Relaxed structures: P2/c MgWO4(110) on Fm-3m Rb2TeCl6(110)

2 cells of MgWO4(110) on 1 of Rb2TeCl6(110), with [1-10] along [1-10]; the film is strained by +3.4% and −2.1% in the plane and −0.1% along its normal. The learned potential PET-MAD placed the film on the substrate, for up to three pairs of terminations. DFT then relaxed up to 6 Å on each side of the interface, with the rest of the substrate held and the rest of the film rigid, and the same atoms of each slab alone.

The interface (36 Cl, 24 Mg, 96 O, 12 Rb, 6 Te and 24 W atoms), relaxed in r2SCAN+rVV10:
198
Lattice="7.1728 0 0 0 10.1438 0 0 0 57.6" pbc="T T F"
Cl 1.705 5.08 6.63
Cl 5.474 5.077 6.638
Te 3.587 5.075 8.285
Cl 3.583 2.522 8.376
Cl 3.588 7.625 8.388
Rb 0.001 2.741 8.606
Rb 0.001 7.406 8.619
Cl 1.772 0.004 10.138
Cl 5.395 0.006 10.142
Cl 1.826 5.071 10.203
Cl 5.346 5.067 10.203
Te 0 0.003 11.987
Cl 0.002 2.545 12.027
Rb 3.587 2.569 11.964
Rb 3.586 7.571 11.968
Cl 7.168 7.601 12.026
Cl 1.796 0 13.783
Cl 5.376 0 13.783
Cl 1.79 5.072 13.777
Cl 5.383 5.072 13.777
Rb 0 2.536 15.573
Cl 3.586 2.531 15.573
Te 3.586 5.072 15.573
Rb 0 7.608 15.573
Cl 3.586 7.612 15.573
Cl 1.796 0 17.363
Cl 5.376 0 17.363
Cl 1.79 5.072 17.37
Cl 5.383 5.072 17.37
Te 0 0 19.16
Cl 0 2.54 19.16
Rb 3.586 2.536 19.16
Cl 0 7.603 19.16
Rb 3.586 7.608 19.16
Cl 1.79 5.072 20.95
Cl 5.383 5.072 20.95
Cl 1.796 0 20.956
Cl 5.376 0 20.956
Rb 7.172 2.585 22.587
Rb 7.162 7.55 22.74
Cl 3.563 2.531 22.79
Te 3.56 5.073 22.778
Cl 3.548 7.624 22.766
Cl 5.689 0.006 24.362
Cl 1.676 5.084 24.456
Cl 5.254 5.118 24.681
Cl 1.917 10.091 24.911
Cl 0.064 2.578 25.838
Te 7.097 0.11 26.335
Cl 0.011 7.732 26.262
Rb 3.18 7.168 26.504
Rb 3.363 2.469 26.768
Cl 4.741 9.571 27.572
O 1.51 0.557 28.083
O 1.474 5.67 28.126
Cl 6.028 2.032 28.814
O 2.597 3.526 29.39
O 2.592 8.577 29.369
W 1.638 5.067 29.722
W 1.684 10.116 29.739
Mg 5.243 10.119 29.964
O 7.115 4.457 30.081
O 3.511 5.982 30.072
O 0.035 9.378 30.057
O 3.441 0.912 30.16
Mg 5.164 4.924 30.281
O 1.312 6.717 30.814
O 4.802 8.252 30.846
O 1.258 1.596 30.857
Mg 6.715 2.595 31.149
O 4.702 3.21 31.087
W 3.02 2.519 31.246
W 3.115 7.61 31.165
Mg 6.797 7.734 31.257
O 2.241 9.152 31.741
O 2.156 4.074 31.777
O 5.801 0.762 31.864
O 5.832 5.91 31.899
O 3.262 6.863 32.792
O 3.203 1.768 32.863
O 6.823 3.549 32.991
O 6.847 8.633 33.012
Mg 2.349 0.019 33.527
W 5.899 0.07 33.504
Mg 2.358 5.115 33.52
W 5.915 5.13 33.52
O 4.303 4.381 33.729
O 4.305 9.429 33.727
O 0.591 1.017 33.783
O 0.601 6.09 33.779
O 5.558 1.639 34.555
O 1.851 3.366 34.589
O 5.558 6.711 34.555
O 1.851 8.438 34.589
W 0.247 2.594 34.824
Mg 3.784 2.612 34.775
W 0.247 7.666 34.824
Mg 3.784 7.684 34.775
O 6.497 4.174 35.334
O 6.497 9.246 35.334
O 2.895 0.822 35.462
O 2.895 5.894 35.462
O 0.341 1.858 36.452
O 0.341 6.93 36.452
O 3.912 3.582 36.581
O 3.912 8.654 36.581
W 2.988 0.09 37.092
Mg 6.624 0.07 37.14
Mg 6.624 5.143 37.14
W 2.988 5.161 37.092
O 1.386 4.388 37.327
O 1.386 9.46 37.327
O 4.85 1.046 37.358
O 4.85 6.118 37.358
O 2.656 1.661 38.144
O 2.656 6.733 38.144
O 6.122 3.388 38.178
O 6.122 8.46 38.178
Mg 0.882 2.634 38.364
W 4.518 2.616 38.413
Mg 0.882 7.706 38.364
W 4.518 7.688 38.413
O 3.595 4.196 38.922
O 3.595 9.268 38.922
O 7.166 0.844 39.051
O 7.166 5.916 39.051
O 4.612 1.88 40.041
O 4.612 6.952 40.041
O 1.011 3.604 40.17
O 1.011 8.675 40.17
W 0.087 0.111 40.681
Mg 3.722 0.092 40.729
W 0.087 5.183 40.681
Mg 3.722 5.164 40.729
O 1.948 1.068 40.947
O 5.657 4.41 40.915
O 1.948 6.14 40.947
O 5.657 9.481 40.915
O 6.927 1.683 41.733
O 6.927 6.755 41.733
O 3.22 3.41 41.767
O 3.22 8.482 41.767
W 1.616 2.638 42.002
Mg 5.153 2.656 41.953
W 1.616 7.71 42.002
Mg 5.153 7.728 41.953
O 0.694 4.218 42.511
O 0.694 9.29 42.511
O 4.264 0.866 42.64
O 4.264 5.938 42.64
O 1.71 1.902 43.63
O 1.71 6.974 43.63
O 5.282 3.626 43.759
O 5.282 8.697 43.759
Mg 0.82 0.114 44.318
W 4.358 0.133 44.27
Mg 0.82 5.186 44.318
W 4.358 5.205 44.27
O 6.22 1.09 44.536
O 2.755 4.431 44.504
O 6.22 6.162 44.536
O 2.755 9.503 44.504
O 4.014 1.71 45.306
O 4.014 6.781 45.306
O 0.302 3.441 45.365
O 0.302 8.512 45.365
Mg 2.249 2.697 45.576
W 5.877 2.663 45.562
W 5.877 7.735 45.562
Mg 2.249 7.769 45.576
O 4.948 4.247 46.075
O 4.948 9.319 46.075
O 1.375 0.963 46.291
O 1.375 6.035 46.291
O 5.958 1.937 47.202
O 5.958 7.009 47.202
O 2.396 3.762 47.302
O 2.396 8.834 47.302
Mg 5.013 0.072 47.848
Mg 5.013 5.144 47.848
W 1.585 0.226 47.923
W 1.585 5.298 47.923
O 7.021 4.712 48.223
O 7.021 9.784 48.223
O 3.359 1.109 48.282
O 3.359 6.181 48.282
Mg 6.656 2.881 48.836
Mg 6.656 7.953 48.836
O 1.168 1.856 49.005
O 4.71 3.46 49.043
O 1.168 6.928 49.005
O 4.71 8.532 49.043
W 3.013 2.749 49.43
W 3.013 7.821 49.43
O 2.059 4.273 49.72
O 2.059 9.345 49.72
O 3.273 2.103 50.973
O 3.273 7.175 50.973

The strained slab of P2/c MgWO4(110) alone (24 Mg, 96 O and 24 W atoms), relaxed in r2SCAN+rVV10:
144
Lattice="7.1728 0 0 0 10.1438 0 0 0 36" pbc="T T F"
O 1.35 0.626 6.577
O 1.349 5.698 6.577
O 2.557 3.514 7.815
O 2.557 8.586 7.815
W 1.605 5.041 8.117
W 1.605 10.113 8.116
O 3.444 0.864 8.54
O 7.082 4.337 8.499
O 3.444 5.936 8.54
O 7.082 9.409 8.499
Mg 5.131 4.908 8.687
Mg 5.131 9.981 8.687
O 1.249 1.617 9.265
O 4.758 3.085 9.318
O 1.249 6.689 9.265
O 4.758 8.157 9.318
W 3.018 2.499 9.612
W 3.018 7.571 9.612
Mg 6.765 2.651 9.696
Mg 6.766 7.723 9.696
O 2.208 4.038 10.233
O 2.208 9.11 10.233
O 5.819 0.787 10.336
O 5.819 5.859 10.336
O 3.232 1.764 11.247
O 3.232 6.837 11.247
O 6.833 3.552 11.464
O 6.833 8.624 11.464
Mg 2.357 0.03 11.959
W 5.905 0.065 11.977
Mg 2.357 5.103 11.959
W 5.905 5.137 11.976
O 0.596 1.017 12.232
O 4.308 4.361 12.178
O 0.596 6.088 12.232
O 4.307 9.432 12.178
O 5.56 1.639 13.006
O 1.853 3.365 13.04
O 5.56 6.711 13.006
O 1.853 8.437 13.04
Mg 3.786 2.611 13.226
Mg 3.786 7.683 13.226
W 0.249 2.594 13.275
W 0.249 7.665 13.275
O 6.499 4.173 13.784
O 6.499 9.245 13.784
O 2.897 0.821 13.913
O 2.897 5.893 13.913
O 0.343 1.857 14.903
O 0.343 6.929 14.903
O 3.914 3.581 15.032
O 3.914 8.653 15.032
W 2.99 0.089 15.543
W 2.99 5.16 15.543
Mg 6.626 0.07 15.591
Mg 6.626 5.142 15.591
O 4.852 1.045 15.809
O 1.388 4.387 15.777
O 4.852 6.117 15.809
O 1.388 9.459 15.777
O 2.658 1.661 16.595
O 6.124 3.387 16.629
O 2.658 6.732 16.595
O 6.124 8.459 16.629
Mg 0.884 2.633 16.815
Mg 0.884 7.705 16.815
W 4.52 2.615 16.864
W 4.52 7.687 16.864
O 3.597 4.195 17.373
O 3.597 9.267 17.373
O 7.168 0.843 17.502
O 7.168 5.915 17.502
O 4.614 1.879 18.492
O 4.614 6.951 18.492
O 1.013 3.603 18.621
O 1.013 8.675 18.621
W 0.089 0.111 19.132
W 0.089 5.182 19.132
Mg 3.724 0.092 19.18
Mg 3.724 5.163 19.18
O 1.95 1.067 19.398
O 5.659 4.409 19.366
O 1.95 6.139 19.398
O 5.659 9.48 19.366
O 6.929 1.682 20.183
O 3.222 3.409 20.217
O 6.929 6.754 20.183
O 3.222 8.481 20.217
Mg 5.155 2.655 20.404
Mg 5.155 7.727 20.404
W 1.618 2.637 20.453
W 1.618 7.709 20.453
O 0.696 4.217 20.962
O 0.696 9.289 20.962
O 4.266 0.865 21.091
O 4.266 5.937 21.091
O 1.712 1.901 22.081
O 1.712 6.973 22.081
O 5.284 3.625 22.209
O 5.284 8.697 22.209
W 4.36 0.132 22.721
W 4.36 5.204 22.721
Mg 0.822 0.114 22.769
Mg 0.822 5.185 22.769
O 6.222 1.089 22.987
O 2.757 4.431 22.955
O 6.222 6.161 22.987
O 2.757 9.502 22.955
O 4.016 1.709 23.757
O 0.304 3.44 23.816
O 4.016 6.78 23.757
O 0.304 8.512 23.816
Mg 2.251 2.696 24.027
W 5.879 2.662 24.013
W 5.879 7.734 24.013
Mg 2.251 7.768 24.027
O 4.95 4.246 24.526
O 4.95 9.318 24.526
O 1.377 0.962 24.741
O 1.377 6.034 24.741
O 5.96 1.936 25.653
O 5.96 7.008 25.653
O 2.398 3.761 25.753
O 2.398 8.833 25.753
Mg 5.015 0.071 26.299
Mg 5.015 5.143 26.299
W 1.587 0.226 26.374
W 1.587 5.297 26.374
O 3.361 1.108 26.733
O 7.023 4.711 26.674
O 3.361 6.18 26.733
O 7.023 9.783 26.674
Mg 6.658 2.88 27.287
Mg 6.658 7.952 27.287
O 1.17 1.855 27.456
O 4.712 3.459 27.494
O 1.17 6.927 27.456
O 4.712 8.531 27.494
W 3.015 2.748 27.881
W 3.015 7.82 27.881
O 2.062 4.272 28.171
O 2.062 9.344 28.171
O 3.275 2.102 29.424
O 3.275 7.174 29.424

The interface (36 Cl, 24 Mg, 96 O, 12 Rb, 6 Te and 24 W atoms), relaxed in r2SCAN+rVV10:
198
Lattice="7.1728 0 0 0 10.1438 0 0 0 57.6" pbc="T T F"
Cl 1.705 5.08 6.627
Cl 5.474 5.077 6.634
Te 3.587 5.075 8.281
Cl 3.583 2.522 8.372
Cl 3.588 7.625 8.384
Rb 0.001 2.741 8.602
Rb 0.001 7.406 8.616
Cl 1.772 0.004 10.135
Cl 5.395 0.006 10.138
Cl 1.826 5.071 10.2
Cl 5.346 5.067 10.199
Te 0 0.003 11.984
Cl 0.002 2.545 12.024
Rb 3.587 2.569 11.961
Rb 3.586 7.571 11.965
Cl 7.168 7.601 12.022
Cl 1.796 0 13.78
Cl 5.376 0 13.78
Cl 1.79 5.072 13.773
Cl 5.383 5.072 13.773
Rb 0 2.536 15.57
Cl 3.586 2.531 15.57
Te 3.586 5.072 15.57
Rb 0 7.608 15.57
Cl 3.586 7.612 15.57
Cl 1.796 0 17.36
Cl 5.376 0 17.36
Cl 1.79 5.072 17.366
Cl 5.383 5.072 17.366
Te 0 0 19.156
Cl 0 2.54 19.156
Rb 3.586 2.536 19.156
Cl 0 7.603 19.156
Rb 3.586 7.608 19.156
Cl 1.79 5.072 20.946
Cl 5.383 5.072 20.946
Cl 1.796 0 20.952
Cl 5.376 0 20.952
Cl 3.541 2.516 22.695
Te 3.597 5.059 22.747
Rb 0.033 7.62 22.742
Rb 0.053 2.538 22.754
Cl 3.651 7.597 22.761
Cl 5.523 0.107 24.376
Cl 5.377 4.947 24.561
Cl 1.798 5.097 24.578
Cl 1.847 10.034 24.634
Rb 3.502 2.492 26.189
Cl 6.93 7.563 26.165
Cl 0.166 2.491 26.343
Rb 3.492 7.621 26.348
Te 7.069 10.092 26.341
Cl 5.004 0.172 27.734
Cl 1.657 9.806 28.258
O 3.139 2.599 29.29
O 6.258 3.131 29.348
O 3.257 7.421 29.359
O 6.297 8.072 29.411
Mg 1.163 7.904 29.943
Mg 1.12 2.777 29.987
W 4.664 3.083 30.167
W 4.704 8.074 30.22
O 4.274 4.724 30.623
O 0.567 6.111 30.65
O 4.225 9.71 30.644
O 0.454 1.075 30.704
O 4.939 2.151 31.669
O 1.481 3.799 31.728
O 4.992 7.194 31.75
O 1.468 8.888 31.732
W 0.582 0.332 32.29
W 0.606 5.412 32.264
Mg 4.211 0.381 32.445
O 6.165 4.663 32.546
Mg 4.227 5.449 32.47
O 2.416 1.279 32.609
O 2.433 6.35 32.619
O 6.14 9.738 32.573
O 0.222 7.01 33.325
O 0.214 1.942 33.351
O 3.656 3.643 33.412
O 3.649 8.721 33.42
Mg 5.626 2.915 33.582
Mg 5.629 7.984 33.595
W 2.05 2.864 33.66
W 2.053 7.937 33.661
O 1.156 4.449 34.135
O 1.147 9.516 34.149
O 4.734 1.133 34.313
O 4.739 6.206 34.318
O 2.198 2.139 35.284
O 2.198 7.211 35.284
O 5.77 3.863 35.413
O 5.77 8.935 35.413
W 4.846 0.371 35.924
W 4.846 5.443 35.924
Mg 1.308 0.352 35.972
Mg 1.308 5.424 35.972
O 6.708 1.327 36.19
O 3.243 4.669 36.158
O 6.708 6.399 36.19
O 3.243 9.741 36.158
O 4.513 1.943 36.975
O 0.806 3.669 37.009
O 4.513 7.014 36.975
O 0.806 8.741 37.009
Mg 2.74 2.915 37.196
W 6.375 2.897 37.245
Mg 2.74 7.987 37.196
W 6.375 7.969 37.245
O 5.452 4.477 37.754
O 5.452 9.549 37.754
O 1.85 1.125 37.883
O 1.85 6.197 37.883
O 6.469 2.161 38.873
O 6.469 7.233 38.873
O 2.868 3.885 39.001
O 2.868 8.957 39.001
W 1.944 0.393 39.513
W 1.944 5.464 39.513
Mg 5.579 0.374 39.561
Mg 5.579 5.446 39.561
O 0.341 4.691 39.747
O 0.341 9.762 39.747
O 3.806 1.349 39.779
O 3.806 6.421 39.779
O 1.612 1.964 40.564
O 5.077 3.691 40.598
O 1.612 7.036 40.564
O 5.077 8.763 40.598
W 3.474 2.919 40.834
Mg 7.011 2.937 40.785
W 3.474 7.991 40.834
Mg 7.011 8.009 40.785
O 2.551 4.499 41.343
O 2.551 9.571 41.343
O 6.122 1.147 41.472
O 6.122 6.219 41.472
O 3.568 2.183 42.462
O 3.568 7.255 42.462
O 7.139 3.907 42.59
O 7.139 8.979 42.59
Mg 2.678 0.396 43.15
W 6.215 0.414 43.102
Mg 2.678 5.467 43.15
W 6.215 5.486 43.102
O 4.613 4.713 43.336
O 4.613 9.784 43.336
O 0.904 1.371 43.368
O 0.904 6.443 43.368
O 5.883 1.986 44.153
O 2.176 3.713 44.187
O 5.883 7.058 44.153
O 2.176 8.785 44.187
W 0.572 2.941 44.423
Mg 4.109 2.959 44.373
W 0.572 8.013 44.423
Mg 4.109 8.031 44.373
O 6.822 4.521 44.932
O 6.822 9.593 44.932
O 3.22 1.169 45.061
O 3.22 6.24 45.061
O 0.681 2.177 46.031
O 0.681 7.249 46.031
O 4.262 3.939 46.195
O 4.262 9.011 46.195
W 3.357 0.446 46.687
W 3.357 5.518 46.687
Mg 6.967 0.401 46.757
Mg 6.967 5.473 46.757
O 1.764 4.73 46.932
O 1.764 9.802 46.932
O 5.199 1.378 47.015
O 5.199 6.45 47.015
O 2.995 2.035 47.728
O 2.995 7.107 47.728
O 6.444 3.72 47.763
O 6.444 8.792 47.763
Mg 1.19 2.917 47.905
Mg 1.19 7.989 47.905
W 4.83 2.988 48.049
W 4.83 8.06 48.049
O 0.436 1.144 48.626
O 3.954 4.598 48.594
O 0.436 6.216 48.626
O 3.954 9.67 48.594
O 4.902 2.326 49.678
O 1.101 3.66 49.744
O 4.902 7.398 49.678
O 1.101 8.732 49.744
W 0.73 0.251 50.153
W 0.73 5.323 50.153
Mg 4.284 0.57 50.307
Mg 4.284 5.642 50.307
O 2.283 0.795 50.893
O 2.283 5.867 50.893
O 6.298 0.268 50.968
O 6.298 5.34 50.968

The strained slab of P2/c MgWO4(110) alone (24 Mg, 96 O and 24 W atoms), relaxed in r2SCAN+rVV10:
144
Lattice="7.1728 0 0 0 10.1438 0 0 0 35.84" pbc="T T F"
O 6.288 3.033 7.101
O 6.288 8.104 7.101
O 3.144 2.499 7.184
O 3.144 7.571 7.183
Mg 1.143 2.741 7.771
Mg 1.143 7.813 7.771
W 4.692 3.049 7.934
W 4.692 8.12 7.934
O 0.52 0.988 8.421
O 4.319 4.71 8.354
O 0.52 6.06 8.421
O 4.319 9.781 8.354
O 4.989 2.161 9.462
O 1.474 3.781 9.504
O 4.989 7.232 9.462
O 1.474 8.853 9.504
W 0.593 0.32 10.049
W 0.593 5.392 10.049
Mg 4.234 0.39 10.187
Mg 4.234 5.462 10.187
O 6.153 4.659 10.329
O 6.153 9.73 10.329
O 2.434 1.272 10.363
O 2.434 6.344 10.363
O 0.222 1.925 11.089
O 0.222 6.997 11.089
O 3.661 3.65 11.164
O 3.661 8.722 11.164
Mg 5.632 2.907 11.338
Mg 5.632 7.979 11.338
W 2.069 2.858 11.405
W 2.069 7.93 11.405
O 1.16 4.439 11.897
O 1.16 9.511 11.897
O 4.74 1.129 12.064
O 4.74 6.201 12.064
O 2.205 2.134 13.032
O 2.205 7.206 13.032
O 5.776 3.858 13.161
O 5.776 8.93 13.161
Mg 1.315 0.346 13.72
W 4.852 0.365 13.672
Mg 1.315 5.418 13.72
W 4.852 5.437 13.672
O 6.714 1.322 13.938
O 3.25 4.663 13.906
O 6.714 6.394 13.938
O 3.25 9.735 13.906
O 4.52 1.937 14.723
O 4.52 7.009 14.723
O 0.813 3.664 14.757
O 0.813 8.736 14.757
Mg 2.746 2.91 14.944
Mg 2.746 7.982 14.944
W 6.382 2.892 14.993
W 6.382 7.964 14.993
O 5.459 4.472 15.502
O 5.459 9.544 15.502
O 1.857 1.12 15.631
O 1.857 6.191 15.631
O 6.476 2.156 16.621
O 6.476 7.228 16.621
O 2.875 3.88 16.749
O 2.875 8.951 16.749
W 1.951 0.387 17.261
Mg 5.586 0.368 17.309
Mg 5.586 5.44 17.309
W 1.951 5.459 17.261
O 3.812 1.344 17.527
O 0.348 4.685 17.495
O 3.812 6.416 17.527
O 0.348 9.757 17.495
O 1.618 1.959 18.312
O 5.084 3.686 18.346
O 1.618 7.031 18.312
O 5.084 8.758 18.346
Mg 7.017 2.932 18.532
Mg 7.017 8.004 18.532
W 3.48 2.914 18.582
W 3.48 7.986 18.582
O 2.557 4.494 19.091
O 2.557 9.566 19.091
O 6.128 1.141 19.22
O 6.128 6.213 19.22
O 3.574 2.178 20.21
O 3.574 7.25 20.21
O 7.146 3.901 20.338
O 7.146 8.973 20.338
W 6.222 0.409 20.85
W 6.222 5.481 20.85
Mg 2.684 0.39 20.898
Mg 2.684 5.462 20.898
O 0.911 1.366 21.116
O 4.619 4.707 21.084
O 0.911 6.438 21.116
O 4.619 9.779 21.084
O 5.889 1.981 21.901
O 2.183 3.708 21.935
O 5.889 7.053 21.901
O 2.183 8.779 21.935
Mg 4.116 2.954 22.121
Mg 4.116 8.026 22.121
W 0.579 2.936 22.171
W 0.579 8.008 22.171
O 6.829 4.516 22.68
O 6.829 9.588 22.68
O 3.227 1.163 22.808
O 3.227 6.235 22.808
O 0.688 2.172 23.779
O 0.688 7.244 23.779
O 4.269 3.934 23.943
O 4.269 9.006 23.943
W 3.364 0.441 24.435
W 3.364 5.512 24.435
Mg 6.974 0.396 24.505
Mg 6.974 5.468 24.505
O 1.77 4.724 24.68
O 1.77 9.796 24.68
O 5.206 1.373 24.763
O 5.206 6.444 24.763
O 3.001 2.03 25.476
O 6.45 3.715 25.511
O 3.001 7.102 25.476
O 6.45 8.787 25.511
Mg 1.196 2.912 25.652
Mg 1.196 7.984 25.652
W 4.837 2.983 25.797
W 4.837 8.055 25.797
O 3.961 4.593 26.341
O 3.961 9.665 26.341
O 0.443 1.139 26.374
O 0.443 6.211 26.374
O 4.908 2.321 27.426
O 4.908 7.393 27.426
O 1.107 3.655 27.492
O 1.107 8.727 27.492
W 0.736 0.245 27.901
W 0.736 5.317 27.901
Mg 4.291 0.565 28.055
Mg 4.291 5.636 28.055
O 2.29 0.79 28.64
O 2.29 5.862 28.64
O 6.304 0.263 28.716
O 6.304 5.335 28.716
